Relaxed surfaces of RuO2 (I41/amd)

Miller indices refer to the conventional cell with roughly a = 3.9 Å, c = 9.6 Å. A slab's termination, or an adsorbate's site, needn't be the most stable one. Unless it was free, the lattice is the bulk crystal's, which may come from another functional.

A (101) slab (16 O and 8 Ru atoms, net moment 3.2 μB), relaxed in r2SCAN:
24
Lattice="3.9232 0 0 -1.9616 5.1713 0 0 0 27.4101" pbc="T T F"
O 0 1.667 7.341
O 0 4.646 7.92
Ru 1.962 5.054 7.879
O 1.962 3.232 8.624
Ru 0 2.861 8.802
O 0 1.052 9.66
O 0 3.292 10.726
Ru 0 1.379 11.506
O 1.962 1.003 11.678
O 1.962 4.753 12.237
Ru 0 4.369 12.371
O 0 2.487 13.119
O 0 4.682 14.291
Ru 0 2.799 15.039
O 1.962 2.416 15.173
O 0 0.994 15.732
Ru 1.962 0.619 15.904
O 0 3.877 16.684
O 1.962 0.946 17.75
Ru 0 4.308 18.608
O 1.962 3.937 18.786
Ru 1.962 2.115 19.531
O 0 2.523 19.49
O 1.962 0.33 20.069

A (116) slab (64 O and 32 Ru atoms), relaxed in r2SCAN:
96
Lattice="9.5043 0 0 0.2767 10.937 0 0 0 24.8315" pbc="T T F"
O 8.616 1.842 7.255
O 3.889 4.969 7.293
O 8.754 7.311 7.255
O 4.028 10.436 7.292
O 5.741 1.215 7.893
O 1.072 5.428 7.917
O 5.88 6.684 7.893
O 1.212 10.897 7.917
Ru 7.049 2.375 8.013
Ru 2.37 4.249 8.042
Ru 7.187 7.844 8.012
Ru 2.509 9.718 8.042
O 6.381 4.071 8.543
O 6.52 9.54 8.543
O 1.524 2.611 8.598
O 1.663 8.08 8.598
Ru 0.051 1.307 8.879
Ru 4.901 5.361 8.869
Ru 0.189 6.775 8.879
Ru 5.039 10.829 8.868
O 3.685 3.837 9.434
O 3.823 9.305 9.434
O 8.263 2.697 9.529
O 8.401 8.166 9.529
O 3.817 1.173 9.963
O 8.753 5.421 9.99
O 3.956 6.642 9.964
O 8.891 10.889 9.99
Ru 2.512 2.566 10.393
Ru 7.293 4.119 10.434
Ru 2.651 8.034 10.393
Ru 7.431 9.588 10.434
O 5.878 0.029 10.681
O 1.141 1.249 10.656
O 6.016 5.498 10.681
O 1.279 6.718 10.656
O 6.235 2.735 11.447
O 1.534 3.987 11.385
O 6.373 8.204 11.448
O 1.673 9.455 11.385
Ru 4.868 1.274 11.738
Ru 0.242 5.394 11.675
Ru 5.007 6.743 11.738
Ru 0.38 10.862 11.674
O 8.244 4.108 12.115
O 8.382 9.577 12.115
O 3.439 2.554 12.157
O 3.577 8.022 12.157
O 8.691 1.378 12.675
O 4.024 5.292 12.717
O 8.829 6.847 12.675
O 4.162 10.76 12.717
Ru 7.261 2.658 13.093
Ru 7.399 8.126 13.094
Ru 2.522 4.007 13.157
Ru 2.66 9.475 13.157
O 5.894 1.197 13.384
O 1.229 5.414 13.447
O 6.033 6.665 13.384
O 1.367 10.882 13.447
O 1.485 2.683 14.175
O 6.251 3.903 14.151
O 1.623 8.151 14.175
O 6.39 9.371 14.151
Ru 0.113 1.366 14.439
Ru 4.975 5.281 14.398
Ru 0.251 6.835 14.439
Ru 5.113 10.75 14.398
O 3.515 3.98 14.841
O 3.653 9.449 14.841
O 8.312 2.759 14.868
O 8.45 8.227 14.868
O 3.866 1.234 15.303
O 4.004 6.703 15.303
O 8.444 0.095 15.397
O 8.583 5.563 15.397
Ru 2.574 2.625 15.953
Ru 7.366 4.039 15.963
Ru 2.712 8.094 15.953
Ru 7.505 9.508 15.963
O 1.101 1.321 16.233
O 1.239 6.789 16.233
O 5.886 5.329 16.289
O 6.024 10.798 16.289
Ru 5.08 1.557 16.819
Ru 0.393 5.151 16.789
Ru 5.219 7.025 16.819
Ru 0.531 10.62 16.79
O 6.388 2.717 16.939
O 1.691 3.972 16.915
O 6.526 8.185 16.939
O 1.828 9.441 16.915
O 8.379 4.431 17.539
O 8.516 9.901 17.539
O 3.513 2.089 17.577
O 3.652 7.559 17.577

A (100) slab (48 O and 24 Ru atoms), relaxed in r2SCAN:
72
Lattice="7.6243 0 0 -3.826 9.6088 0 0 0 24.2279" pbc="T T F"
O -0.022 7.527 7.05
O 3.79 7.527 7.05
O -1.909 9.289 7.05
O 1.904 9.289 7.05
Ru 0.018 0.017 7.308
Ru 3.83 0.017 7.308
Ru -1.934 7.19 7.308
Ru 1.878 7.19 7.308
O 0.006 1.902 7.371
O 3.818 1.902 7.371
O -1.922 5.305 7.371
O 1.89 5.305 7.371
O -0.009 0.407 9.208
O 3.803 0.407 9.208
Ru -0.006 2.394 9.174
Ru 3.807 2.394 9.174
O 1.91 2.837 9.19
O 5.723 2.837 9.19
O -0.015 4.369 9.19
O 3.797 4.369 9.19
Ru -1.911 4.813 9.174
Ru 1.901 4.813 9.174
O -1.907 6.8 9.208
O 1.905 6.8 9.208
O 0.004 1.964 11.13
O 3.816 1.964 11.13
O -1.92 5.243 11.13
O 1.892 5.243 11.13
Ru 3.8 0.007 11.156
Ru 7.612 0.007 11.156
Ru -1.904 7.2 11.156
Ru 1.908 7.2 11.156
O -0.001 7.586 11.167
O 3.811 7.586 11.167
O -1.929 9.229 11.167
O 1.883 9.229 11.167
O -0.007 0.438 13.098
O 3.805 0.438 13.098
Ru 0.009 2.396 13.071
Ru 3.821 2.396 13.071
O 1.912 2.782 13.06
O 5.724 2.782 13.06
O -0.016 4.425 13.06
O 3.796 4.425 13.06
Ru 1.887 4.811 13.071
Ru 5.699 4.811 13.071
O -1.909 6.768 13.098
O 1.903 6.768 13.098
O 0.006 1.996 15.019
O 3.818 1.996 15.019
O -1.922 5.211 15.019
O 1.89 5.211 15.019
O -0.003 7.642 15.038
O 3.81 7.642 15.038
O -1.928 9.174 15.038
O 1.884 9.174 15.038
Ru 0.002 0.008 15.054
Ru 3.814 0.008 15.054
Ru -1.919 7.198 15.054
Ru 1.894 7.198 15.054
O -0.009 0.501 16.857
O 3.803 0.501 16.857
Ru -0.021 2.386 16.92
Ru 3.791 2.386 16.92
Ru -1.895 4.821 16.92
Ru 1.917 4.821 16.92
O -1.907 6.706 16.857
O 1.905 6.706 16.857
O 1.891 2.722 17.178
O 5.703 2.722 17.178
O 0.004 4.484 17.178
O 3.817 4.484 17.178

A (102) slab (56 O and 28 Ru atoms), relaxed in r2SCAN:
84
Lattice="7.6243 0 0 -3.826 12.4054 0 0 0 25.0872" pbc="T T F"
O -1.882 12.04 7.539
O 1.93 12.04 7.539
O -1.91 8.856 7.603
O 1.902 8.856 7.603
Ru 0.033 0.112 7.674
Ru 3.846 0.112 7.674
O -0.007 10.722 8.443
O 3.806 10.722 8.443
O 0.012 1.681 8.459
O 3.824 1.681 8.459
Ru -1.917 10.402 8.668
Ru 1.895 10.402 8.668
Ru -1.922 7.423 8.829
Ru 1.89 7.423 8.829
O -0.007 7.011 8.918
O 3.805 7.011 8.918
O 0 4.126 9.096
O 3.811 4.126 9.096
O -1.918 8.959 9.99
O 1.894 8.959 9.99
Ru -0.003 2.552 10.113
Ru 3.81 2.552 10.113
O 1.908 5.875 10.195
O 5.72 5.875 10.195
Ru 0.006 5.514 10.346
Ru 3.818 5.514 10.346
O 1.91 2.246 10.461
O 5.723 2.246 10.461
O -1.915 11.387 10.456
O 1.897 11.387 10.456
O 0.011 0.871 11.421
O 3.823 0.871 11.421
O -0.001 4.06 11.597
O 3.811 4.06 11.597
Ru 1.922 0.612 11.716
Ru 5.734 0.612 11.716
Ru -1.932 9.932 11.743
Ru 1.88 9.932 11.743
O -0.015 9.593 11.992
O 3.797 9.593 11.992
O 0.003 6.484 12.181
O 3.815 6.484 12.181
O -1.919 11.505 12.906
O 1.893 11.505 12.906
O -1.901 8.395 13.095
O 1.911 8.395 13.095
Ru 0.015 8.056 13.344
Ru 3.827 8.056 13.344
Ru -0.012 4.971 13.371
Ru 3.8 4.971 13.371
O 1.911 1.524 13.49
O 5.723 1.524 13.49
O 1.899 4.712 13.666
O 5.711 4.712 13.666
O -0.001 3.338 14.626
O 3.811 3.338 14.626
O -0.002 6.602 14.631
O 3.81 6.602 14.631
Ru 1.904 0.069 14.741
Ru 5.716 0.069 14.741
O -0.012 12.113 14.892
O 3.8 12.114 14.892
Ru 1.912 3.031 14.974
Ru 5.724 3.031 14.974
O 0.002 9.03 15.097
O 3.814 9.03 15.097
O 1.91 1.457 15.991
O 5.722 1.457 15.991
O -1.909 10.978 16.169
O 1.903 10.978 16.169
Ru 0.006 10.566 16.258
Ru 3.818 10.566 16.258
Ru 0.001 7.587 16.419
Ru 3.813 7.587 16.419
O 1.898 3.902 16.628
O 5.71 3.902 16.628
O -1.91 7.267 16.644
O 1.902 7.267 16.644
Ru 1.876 5.471 17.413
Ru 5.688 5.471 17.413
O -0.034 5.949 17.548
O 3.778 5.949 17.548
O -0.006 9.133 17.484
O 3.806 9.133 17.484
